Relaxed structures from a DFT study of these cases:
- tricarbonyl(trimethylenemethane)ruthenium adsorbed on a full inhibitor layer of pyrrole (bound by pyrrole → C4H4N* + ½ H2; 3.9 per nm²) on bare TiN(100)
- the reaction Ru(tmm)(CO)3 → Ru(tmm)(CO)2* + CO* (Ru(tmm)(CO)3 = tricarbonyl(trimethylenemethane)ruthenium) at a full inhibitor layer of pyrrole (bound by pyrrole → C4H4N* + ½ H2; 3.9 per nm²) on bare TiN(100)
- the reaction [C4H4N]* + Ru(tmm)(CO)3 → [C4H4N]Ru(tmm)(CO)2* + CO (Ru(tmm)(CO)3 = tricarbonyl(trimethylenemethane)ruthenium) at a full inhibitor layer of pyrrole (bound by pyrrole → C4H4N* + ½ H2; 3.9 per nm²) on bare TiN(100)
- tricarbonyl(trimethylenemethane)ruthenium adsorbed on a full inhibitor layer of pyrrole (bound by pyrrole → C4H4N* + ½ H2; 3.9 per nm²), less one molecule per cell, on bare TiN(100)
- the reaction [C4H4N]* + Ru(tmm)(CO)3 → [C4H4N]Ru(tmm)(CO)2* + CO (Ru(tmm)(CO)3 = tricarbonyl(trimethylenemethane)ruthenium) at a full inhibitor layer of pyrrole (bound by pyrrole → C4H4N* + ½ H2; 3.9 per nm²), less one molecule per cell, on bare TiN(100)
- the reaction Ru(tmm)(CO)3 → Ru(tmm)(CO)2* + CO* (Ru(tmm)(CO)3 = tricarbonyl(trimethylenemethane)ruthenium) at a full inhibitor layer of pyrrole (bound by pyrrole → C4H4N* + ½ H2; 3.9 per nm²), less one molecule per cell, on bare TiN(100)

They can include metastable forms and reference structures, such as a clean host or a free molecule. Learned potentials proposed many of the starting structures, and made any amorphous part.

A slab (C31H30N86O3RuTi80), relaxed in r2SCAN+rVV10 with the first 80 atoms held:
231
Lattice="13.3585 0 0 0 13.3585 0 0 0 27.5" pbc="T T F"
N 0 0 6
N 6.679 0 6
Ti 4.676 0.668 6
Ti 11.355 0.668 6
N 2.672 1.336 6
N 9.351 1.336 6
Ti 0.668 2.004 6
Ti 7.347 2.004 6
N 5.343 2.672 6
N 12.023 2.672 6
Ti 3.34 3.34 6
Ti 10.019 3.34 6
N 1.336 4.008 6
N 8.015 4.008 6
Ti 6.011 4.676 6
Ti 12.691 4.676 6
N 4.008 5.343 6
N 10.687 5.343 6
Ti 2.004 6.011 6
Ti 8.683 6.011 6
N 0 6.679 6
N 6.679 6.679 6
Ti 4.676 7.347 6
Ti 11.355 7.347 6
N 2.672 8.015 6
N 9.351 8.015 6
Ti 0.668 8.683 6
Ti 7.347 8.683 6
N 5.343 9.351 6
N 12.023 9.351 6
Ti 3.34 10.019 6
Ti 10.019 10.019 6
N 1.336 10.687 6
N 8.015 10.687 6
Ti 6.011 11.355 6
Ti 12.691 11.355 6
N 4.008 12.023 6
N 10.687 12.023 6
Ti 2.004 12.691 6
Ti 8.683 12.691 6
Ti 0 0 8.112
Ti 6.679 0 8.112
N 4.676 0.668 8.112
N 11.355 0.668 8.112
Ti 2.672 1.336 8.112
Ti 9.351 1.336 8.112
N 0.668 2.004 8.112
N 7.347 2.004 8.112
Ti 5.343 2.672 8.112
Ti 12.023 2.672 8.112
N 3.34 3.34 8.112
N 10.019 3.34 8.112
Ti 1.336 4.008 8.112
Ti 8.015 4.008 8.112
N 6.011 4.676 8.112
N 12.691 4.676 8.112
Ti 4.008 5.343 8.112
Ti 10.687 5.343 8.112
N 2.004 6.011 8.112
N 8.683 6.011 8.112
Ti 0 6.679 8.112
Ti 6.679 6.679 8.112
N 4.676 7.347 8.112
N 11.355 7.347 8.112
Ti 2.672 8.015 8.112
Ti 9.351 8.015 8.112
N 0.668 8.683 8.112
N 7.347 8.683 8.112
Ti 5.343 9.351 8.112
Ti 12.023 9.351 8.112
N 3.34 10.019 8.112
N 10.019 10.019 8.112
Ti 1.336 10.687 8.112
Ti 8.015 10.687 8.112
N 6.011 11.355 8.112
N 12.691 11.355 8.112
Ti 4.008 12.023 8.112
Ti 10.687 12.023 8.112
N 2.004 12.691 8.112
N 8.683 12.691 8.112
N 13.354 0.005 10.245
Ti 4.687 0.702 10.224
Ti 11.329 0.669 10.235
N 2.671 1.331 10.242
Ti 0.669 2.005 10.231
Ti 7.366 2.011 10.244
N 12.023 2.672 10.233
Ti 3.347 3.341 10.219
Ti 9.996 3.305 10.237
N 1.336 4.01 10.248
N 8.017 4.019 10.226
Ti 6.019 4.631 10.239
Ti 12.686 4.693 10.221
N 10.685 5.335 10.249
N 4.016 5.352 10.246
Ti 1.988 6.012 10.199
Ti 8.7 6.021 10.243
Ti 11.346 7.346 10.233
Ti 4.689 7.385 10.238
N 2.672 8.013 10.249
Ti 0.667 8.687 10.234
Ti 7.364 8.677 10.232
N 12.021 9.355 10.249
Ti 3.324 10.018 10.226
Ti 10.011 10.009 10.234
Ti 6.003 11.308 10.23
Ti 12.702 11.367 10.243
N 4.01 12.027 10.243
N 10.687 12.019 10.243
Ti 1.992 12.666 10.224
Ti 8.699 12.73 10.23
N 6.677 13.35 10.246
N 9.348 1.336 10.258
N 5.347 2.669 10.255
N 6.681 6.668 10.251
N 13.354 6.685 10.261
N 9.355 8.013 10.259
N 5.344 9.348 10.256
N 1.331 10.683 10.257
N 8.017 10.695 10.256
Ti 2.67 1.352 12.235
Ti 12.018 2.641 12.243
Ti 4.013 5.342 12.238
N 2.042 6.012 12.239
Ti 6.693 6.687 12.245
Ti 3.991 12.023 12.233
Ti 6.695 13.354 12.236
N 4.666 0.655 12.343
N 11.344 0.684 12.31
N 0.672 2.024 12.345
N 7.32 1.961 12.3
N 10.049 3.329 12.277
N 3.325 3.35 12.337
Ti 1.338 4.03 12.3
Ti 8.016 3.972 12.291
N 12.679 4.668 12.28
Ti 10.692 5.355 12.287
N 8.683 6.007 12.34
Ti 2.667 8.008 12.259
N 0.659 8.664 12.325
N 7.363 8.678 12.342
Ti 12.022 9.352 12.252
N 3.322 10.023 12.328
N 10.019 10.035 12.324
Ti 8.015 10.656 12.257
N 6.012 11.362 12.349
N 12.682 11.366 12.338
Ti 10.654 12.061 12.295
N 2.015 12.7 12.349
N 8.668 12.709 12.322
Ti 0.052 13.355 12.278
N 6.004 4.678 12.357
Ti 13.357 6.661 12.413
N 4.677 7.338 12.367
N 11.368 7.342 12.354
Ti 5.299 2.669 12.457
Ti 9.37 8.009 12.501
Ti 5.333 9.358 12.455
Ti 1.32 10.685 12.482
Ti 9.337 1.39 12.799
C 8.524 2.777 14.241
N 0.469 6.222 14.442
N 5.259 2.613 14.515
N 9.497 8.044 14.526
N 5.322 9.439 14.5
N 1.129 10.613 14.503
H 11.59 12.453 14.531
O 0.237 0.42 14.643
O 8.075 3.799 14.592
H 0.168 4.091 14.562
O 10.89 4.827 14.596
C 0.864 4.911 14.688
H 12.361 10.37 14.72
C 10.526 12.505 14.712
N 9.859 0.387 14.78
H 5.049 0.509 14.87
C 11.046 3.701 14.867
H 4.789 7.425 14.935
H 11.582 7.666 14.893
H 5.845 11.475 14.87
C 12.734 1.13 14.982
H 5.449 4.688 14.991
C 1.43 7.009 15.01
H 1.343 8.089 14.993
H 7.447 8.462 14.998
H 3.179 10.73 15.12
C 13.324 10.394 15.209
C 5.164 1.489 15.309
C 10.625 7.932 15.315
C 5.02 8.396 15.342
C 5.575 10.526 15.305
C 9.757 11.508 15.281
C 8.657 0.099 15.404
C 5.326 3.685 15.372
C 2.049 4.889 15.42
C 8.443 8.305 15.378
H 10.04 10.473 15.412
C 2.15 10.615 15.426
H 7.924 0.872 15.585
C 2.415 6.232 15.619
Ru 11.243 2.025 15.684
C 8.555 12.116 15.707
H 2.564 4.014 15.792
H 3.25 6.601 16.19
H 7.729 11.621 16.191
C 5.18 1.845 16.644
C 10.289 8.114 16.64
C 5.439 10.177 16.634
C 0.241 10.263 16.553
C 5.284 3.258 16.683
C 8.89 8.347 16.681
C 5.084 8.807 16.657
C 1.645 10.411 16.692
C 9.811 2.66 17.301
H 9.641 3.729 17.338
H 12.875 10.078 17.331
H 8.93 2.032 17.362
C 12.194 2.967 17.407
H 12.086 4.045 17.432
C 11.284 0.751 17.54
H 5.108 1.17 17.483
H 10.971 8.069 17.475
H 4.9 8.198 17.529
H 5.569 10.83 17.483
H 10.442 0.068 17.56
H 13.191 2.593 17.601
H 5.326 3.887 17.559
H 8.277 8.53 17.551
H 2.223 10.361 17.601
C 11.064 2.143 17.748
H 12.259 0.33 17.753

A slab (C30H30N86O2RuTi80), relaxed in r2SCAN+rVV10 with the first 80 atoms held:
229
Lattice="13.3585 0 0 0 13.3585 0 0 0 27.5" pbc="T T F"
N 0 0 6
N 6.679 0 6
Ti 4.676 0.668 6
Ti 11.355 0.668 6
N 2.672 1.336 6
N 9.351 1.336 6
Ti 0.668 2.004 6
Ti 7.347 2.004 6
N 5.343 2.672 6
N 12.023 2.672 6
Ti 3.34 3.34 6
Ti 10.019 3.34 6
N 1.336 4.008 6
N 8.015 4.008 6
Ti 6.011 4.676 6
Ti 12.691 4.676 6
N 4.008 5.343 6
N 10.687 5.343 6
Ti 2.004 6.011 6
Ti 8.683 6.011 6
N 0 6.679 6
N 6.679 6.679 6
Ti 4.676 7.347 6
Ti 11.355 7.347 6
N 2.672 8.015 6
N 9.351 8.015 6
Ti 0.668 8.683 6
Ti 7.347 8.683 6
N 5.343 9.351 6
N 12.023 9.351 6
Ti 3.34 10.019 6
Ti 10.019 10.019 6
N 1.336 10.687 6
N 8.015 10.687 6
Ti 6.011 11.355 6
Ti 12.691 11.355 6
N 4.008 12.023 6
N 10.687 12.023 6
Ti 2.004 12.691 6
Ti 8.683 12.691 6
Ti 0 0 8.112
Ti 6.679 0 8.112
N 4.676 0.668 8.112
N 11.355 0.668 8.112
Ti 2.672 1.336 8.112
Ti 9.351 1.336 8.112
N 0.668 2.004 8.112
N 7.347 2.004 8.112
Ti 5.343 2.672 8.112
Ti 12.023 2.672 8.112
N 3.34 3.34 8.112
N 10.019 3.34 8.112
Ti 1.336 4.008 8.112
Ti 8.015 4.008 8.112
N 6.011 4.676 8.112
N 12.691 4.676 8.112
Ti 4.008 5.343 8.112
Ti 10.687 5.343 8.112
N 2.004 6.011 8.112
N 8.683 6.011 8.112
Ti 0 6.679 8.112
Ti 6.679 6.679 8.112
N 4.676 7.347 8.112
N 11.355 7.347 8.112
Ti 2.672 8.015 8.112
Ti 9.351 8.015 8.112
N 0.668 8.683 8.112
N 7.347 8.683 8.112
Ti 5.343 9.351 8.112
Ti 12.023 9.351 8.112
N 3.34 10.019 8.112
N 10.019 10.019 8.112
Ti 1.336 10.687 8.112
Ti 8.015 10.687 8.112
N 6.011 11.355 8.112
N 12.691 11.355 8.112
Ti 4.008 12.023 8.112
Ti 10.687 12.023 8.112
N 2.004 12.691 8.112
N 8.683 12.691 8.112
N 0.003 0.004 10.244
Ti 4.688 0.701 10.232
Ti 11.358 0.666 10.222
N 2.669 1.332 10.247
Ti 0.663 2.014 10.239
Ti 7.341 2.003 10.224
N 12.023 2.674 10.239
Ti 3.35 3.337 10.221
Ti 10.02 3.323 10.229
N 8.018 4.013 10.241
Ti 6.002 4.642 10.223
Ti 12.686 4.689 10.223
N 10.684 5.339 10.242
N 4.011 5.354 10.245
Ti 1.99 6.01 10.202
Ti 8.699 6.039 10.226
N 6.678 6.673 10.245
Ti 11.348 7.341 10.23
Ti 4.687 7.387 10.235
Ti 0.666 8.688 10.239
Ti 7.36 8.682 10.227
Ti 3.321 10.021 10.231
Ti 10.012 9.997 10.23
N 8.015 10.69 10.246
Ti 5.998 11.318 10.235
Ti 12.71 11.359 10.244
N 4.008 12.03 10.248
N 10.688 12.015 10.248
Ti 1.991 12.669 10.227
Ti 8.686 12.705 10.21
N 6.676 13.349 10.25
N 9.352 1.335 10.258
N 5.345 2.671 10.252
N 1.336 4.01 10.253
N 13.355 6.684 10.263
N 2.67 8.014 10.251
N 9.355 8.015 10.259
N 5.342 9.352 10.256
N 12.022 9.353 10.253
N 1.333 10.683 10.26
Ti 2.674 1.356 12.239
Ti 8.008 3.988 12.229
Ti 4.012 5.34 12.24
N 2.043 6.013 12.238
Ti 6.688 6.684 12.236
Ti 8.015 10.679 12.248
Ti 4.002 12.023 12.24
Ti 0.021 0.006 12.288
Ti 6.694 0.01 12.257
N 11.366 0.665 12.293
N 0.677 2.026 12.348
N 7.358 2.003 12.323
Ti 12.008 2.662 12.271
N 3.331 3.35 12.339
N 9.993 3.326 12.311
Ti 1.339 4.031 12.308
N 6.015 4.685 12.348
N 12.672 4.666 12.288
Ti 10.676 5.348 12.29
N 11.365 7.337 12.336
Ti 2.664 8.008 12.263
N 0.657 8.666 12.334
N 7.366 8.673 12.328
Ti 12.019 9.349 12.262
N 3.326 10.024 12.334
N 10.017 10.039 12.328
Ti 10.662 12.038 12.275
N 2.015 12.705 12.344
N 8.661 12.687 12.278
N 4.672 0.664 12.365
Ti 9.371 1.314 12.366
N 8.671 5.999 12.35
Ti 13.351 6.653 12.412
N 4.676 7.34 12.359
N 6.011 11.361 12.353
N 12.678 11.359 12.359
Ti 5.337 2.676 12.457
Ti 9.364 8.012 12.495
Ti 5.337 9.35 12.455
Ti 1.318 10.692 12.494
N 0.48 6.221 14.444
N 5.381 2.708 14.514
O 10.775 5.006 14.544
N 9.579 8.092 14.506
N 5.383 9.35 14.494
N 1.203 10.66 14.515
O 0.076 0.429 14.623
N 9.658 0.834 14.615
H 0.216 4.088 14.583
C 0.907 4.917 14.681
H 11.124 12.594 14.672
C 10.956 3.873 14.797
H 11.704 7.888 14.773
C 10.075 12.857 14.774
C 12.611 1.206 14.916
H 6.352 4.583 14.886
H 4.894 7.321 14.922
H 12.441 10.624 14.866
H 5.907 11.378 14.862
H 4.452 0.834 14.973
C 1.429 7.028 15.001
H 1.317 8.107 14.988
H 3.292 10.602 15.004
C 8.354 0.854 15.08
H 7.794 1.779 15.108
H 7.539 8.416 15.07
C 10.763 8.183 15.212
C 5.943 3.68 15.314
C 5.149 8.285 15.33
C 5.691 10.42 15.302
C 0.071 10.597 15.3
C 9.07 12.091 15.321
C 4.924 1.725 15.362
C 2.108 4.923 15.393
C 8.567 8.395 15.39
C 2.28 10.621 15.376
C 7.962 12.959 15.506
Ru 11.181 2.209 15.606
C 2.442 6.273 15.593
H 9.13 11.041 15.586
H 2.646 4.058 15.757
H 7.01 12.723 15.953
H 3.274 6.664 16.154
C 10.501 8.531 16.521
C 5.843 3.319 16.645
C 5.299 8.672 16.647
C 9.094 8.659 16.638
C 5.645 10.044 16.629
C 0.422 10.521 16.63
C 5.186 2.065 16.676
C 1.84 10.543 16.679
C 9.813 2.93 17.228
H 8.897 2.352 17.281
C 12.214 3.09 17.329
H 9.704 4.007 17.276
H 11.24 8.648 17.299
H 12.175 4.172 17.356
H 10.256 0.322 17.487
C 11.15 0.936 17.456
H 4.932 1.481 17.547
H 13.185 2.652 17.523
H 6.192 3.896 17.488
H 5.183 8.042 17.516
H 8.527 8.915 17.519
H 13.097 10.458 17.464
H 5.836 10.68 17.481
H 2.469 10.491 17.555
H 12.088 0.439 17.67
C 11.036 2.34 17.67
